Relaxed structures: V5Mo

In V5Mo, one V atom in 30 (site 1 of 3) was replaced by Nb, Hf or W. All runs used one cell of 36 atoms, in which the atoms and the lattice relaxed.

V5Mo (P-3m1), relaxed in HSE06:
{"group": "P-3m1", "cell": {"a": 4.327, "c": 4.958}, "sites": [["Mo", "1b", 0, 0, 0.5], ["V", "1a", 0, 0, 0], ["V", "2d", "1/3", "2/3", 0.1514], ["V", "2d", "1/3", "2/3", 0.6675]]}

V5Mo (P-3m1), relaxed in HSEsol:
{"group": "P-3m1", "cell": {"a": 4.296, "c": 4.911}, "sites": [["Mo", "1b", 0, 0, 0.5], ["V", "1a", 0, 0, 0], ["V", "2d", "1/3", "2/3", 0.1516], ["V", "2d", "1/3", "2/3", 0.6678]]}

Nb substituting for V (site 1 of 3) in V5Mo (P-3m1), 1 in 30, relaxed in r2SCAN:
{"group": "P-31m", "cell": {"a": 7.378, "c": 10.506}, "sites": [["Mo", "2e", 0, 0, 0.2545], ["Mo", "4h", "1/3", "2/3", 0.2518], ["Nb", "1a", 0, 0, 0], ["V", "1b", 0, 0, 0.5], ["V", "2c", "1/3", "2/3", 0], ["V", "2d", "1/3", "2/3", 0.5], ["V", "6k", 0, 0.3345, 0.3329], ["V", "6k", 0, 0.3346, 0.5749], ["V", "6k", 0, 0.3367, 0.8289], ["V", "6k", 0, 0.3403, 0.0784]]}

Nb substituting for V (site 1 of 3) in V5Mo (P-3m1), 1 in 30, relaxed in PBEsol:
{"group": "P-31m", "cell": {"a": 7.315, "c": 10.448}, "sites": [["Mo", "2e", 0, 0, 0.2546], ["Mo", "4h", "1/3", "2/3", 0.2518], ["Nb", "1a", 0, 0, 0], ["V", "1b", 0, 0, 0.5], ["V", "2c", "1/3", "2/3", 0], ["V", "2d", "1/3", "2/3", 0.5], ["V", "6k", 0, 0.3343, 0.3337], ["V", "6k", 0, 0.3346, 0.5761], ["V", "6k", 0, 0.3367, 0.8296], ["V", "6k", 0, 0.3398, 0.0796]]}

Nb substituting for V (site 1 of 3) in V5Mo (P-3m1), 1 in 30, relaxed in HSE06 (doubtful: it relaxed to a cell whose proportions differ from the given one's by over 8%):
{"group": "P-31m", "cell": {"a": 7.126, "c": 11.118}, "sites": [["Mo", "2e", 0, 0, 0.2531], ["Mo", "4h", "1/3", "2/3", 0.2519], ["Nb", "1a", 0, 0, 0], ["V", "1b", 0, 0, 0.5], ["V", "2c", "1/3", "2/3", 0], ["V", "2d", "1/3", "2/3", 0.5], ["V", "6k", 0, 0.3341, 0.5756], ["V", "6k", 0, 0.3345, 0.3314], ["V", "6k", 0, 0.3351, 0.8281], ["V", "6k", 0, 0.3421, 0.0786]]}

Nb substituting for V (site 1 of 3) in V5Mo (P-3m1), 1 in 30, relaxed in HSEsol (doubtful: it relaxed to a cell whose proportions differ from the given one's by over 8%):
{"group": "P-31m", "cell": {"a": 7.075, "c": 10.991}, "sites": [["Mo", "2e", 0, 0, 0.2531], ["Mo", "4h", "1/3", "2/3", 0.2517], ["Nb", "1a", 0, 0, 0], ["V", "1b", 0, 0, 0.5], ["V", "2c", "1/3", "2/3", 0], ["V", "2d", "1/3", "2/3", 0.5], ["V", "6k", 0, 0.3343, 0.5757], ["V", "6k", 0, 0.3345, 0.3315], ["V", "6k", 0, 0.3355, 0.8282], ["V", "6k", 0, 0.342, 0.0785]]}

Hf substituting for V (site 1 of 3) in V5Mo (P-3m1), 1 in 30, relaxed in r2SCAN:
{"group": "P-31m", "cell": {"a": 7.407, "c": 10.504}, "sites": [["Hf", "1a", 0, 0, 0], ["Mo", "2e", 0, 0, 0.2578], ["Mo", "4h", "1/3", "2/3", 0.2532], ["V", "1b", 0, 0, 0.5], ["V", "2c", "1/3", "2/3", 0], ["V", "2d", "1/3", "2/3", 0.5], ["V", "6k", 0, 0.3338, 0.8287], ["V", "6k", 0, 0.3354, 0.5748], ["V", "6k", 0, 0.3358, 0.3342], ["V", "6k", 0, 0.3516, 0.0791]]}

Hf substituting for V (site 1 of 3) in V5Mo (P-3m1), 1 in 30, relaxed in PBEsol:
{"group": "P-31m", "cell": {"a": 7.332, "c": 10.47}, "sites": [["Hf", "1a", 0, 0, 0], ["Mo", "2e", 0, 0, 0.2573], ["Mo", "4h", "1/3", "2/3", 0.2532], ["V", "1b", 0, 0, 0.5], ["V", "2c", "1/3", "2/3", 0], ["V", "2d", "1/3", "2/3", 0.5], ["V", "6k", 0, 0.3348, 0.8293], ["V", "6k", 0, 0.3353, 0.576], ["V", "6k", 0, 0.3355, 0.3347], ["V", "6k", 0, 0.3497, 0.081]]}

Hf substituting for V (site 1 of 3) in V5Mo (P-3m1), 1 in 30, relaxed in HSE06:
{"group": "P-31m", "cell": {"a": 7.521, "c": 10.063}, "sites": [["Hf", "1a", 0, 0, 0], ["Mo", "2e", 0, 0, 0.2597], ["Mo", "4h", "1/3", "2/3", 0.2533], ["V", "1b", 0, 0, 0.5], ["V", "2c", "1/3", "2/3", 0], ["V", "2d", "1/3", "2/3", 0.5], ["V", "6k", 0, 0.333, 0.8276], ["V", "6k", 0, 0.3369, 0.3369], ["V", "6k", 0, 0.3369, 0.5738], ["V", "6k", 0, 0.3558, 0.0771]]}

Hf substituting for V (site 1 of 3) in V5Mo (P-3m1), 1 in 30, relaxed in HSEsol:
{"group": "P-31m", "cell": {"a": 7.47, "c": 9.947}, "sites": [["Hf", "1a", 0, 0, 0], ["Mo", "2e", 0, 0, 0.2595], ["Mo", "4h", "1/3", "2/3", 0.2531], ["V", "1b", 0, 0, 0.5], ["V", "2c", "1/3", "2/3", 0], ["V", "2d", "1/3", "2/3", 0.5], ["V", "6k", 0, 0.3334, 0.8284], ["V", "6k", 0, 0.3363, 0.3367], ["V", "6k", 0, 0.3368, 0.5739], ["V", "6k", 0, 0.3538, 0.0781]]}

W substituting for V (site 1 of 3) in V5Mo (P-3m1), 1 in 30, relaxed in r2SCAN:
{"group": "P-31m", "cell": {"a": 7.37, "c": 10.484}, "sites": [["Mo", "2e", 0, 0, 0.2532], ["Mo", "4h", "1/3", "2/3", 0.2508], ["V", "1b", 0, 0, 0.5], ["V", "2c", "1/3", "2/3", 0], ["V", "2d", "1/3", "2/3", 0.5], ["V", "6k", 0, 0.334, 0.3328], ["V", "6k", 0, 0.3341, 0.5754], ["V", "6k", 0, 0.3357, 0.8299], ["V", "6k", 0, 0.3359, 0.0778], ["W", "1a", 0, 0, 0]]}

W substituting for V (site 1 of 3) in V5Mo (P-3m1), 1 in 30, relaxed in PBEsol:
{"group": "P-31m", "cell": {"a": 7.315, "c": 10.408}, "sites": [["Mo", "2e", 0, 0, 0.2534], ["Mo", "4h", "1/3", "2/3", 0.2509], ["V", "1b", 0, 0, 0.5], ["V", "2c", "1/3", "2/3", 0], ["V", "2d", "1/3", "2/3", 0.5], ["V", "6k", 0, 0.334, 0.3337], ["V", "6k", 0, 0.3341, 0.5765], ["V", "6k", 0, 0.3355, 0.8306], ["V", "6k", 0, 0.3361, 0.0789], ["W", "1a", 0, 0, 0]]}

W substituting for V (site 1 of 3) in V5Mo (P-3m1), 1 in 30, relaxed in HSE06 (doubtful: it relaxed to a cell whose proportions differ from the given one's by over 8%):
{"group": "P-31m", "cell": {"a": 7.113, "c": 11.102}, "sites": [["Mo", "2e", 0, 0, 0.2516], ["Mo", "4h", "1/3", "2/3", 0.2505], ["V", "1b", 0, 0, 0.5], ["V", "2c", "1/3", "2/3", 0], ["V", "2d", "1/3", "2/3", 0.5], ["V", "6k", 0, 0.3336, 0.576], ["V", "6k", 0, 0.3338, 0.8295], ["V", "6k", 0, 0.334, 0.3311], ["V", "6k", 0, 0.3376, 0.0779], ["W", "1a", 0, 0, 0]]}

W substituting for V (site 1 of 3) in V5Mo (P-3m1), 1 in 30, relaxed in HSEsol (doubtful: it relaxed to a cell whose proportions differ from the given one's by over 8%):
{"group": "P-31m", "cell": {"a": 7.064, "c": 10.981}, "sites": [["Mo", "2e", 0, 0, 0.2517], ["Mo", "4h", "1/3", "2/3", 0.2505], ["V", "1b", 0, 0, 0.5], ["V", "2c", "1/3", "2/3", 0], ["V", "2d", "1/3", "2/3", 0.5], ["V", "6k", 0, 0.3337, 0.576], ["V", "6k", 0, 0.334, 0.8298], ["V", "6k", 0, 0.3341, 0.3312], ["V", "6k", 0, 0.3377, 0.0782], ["W", "1a", 0, 0, 0]]}
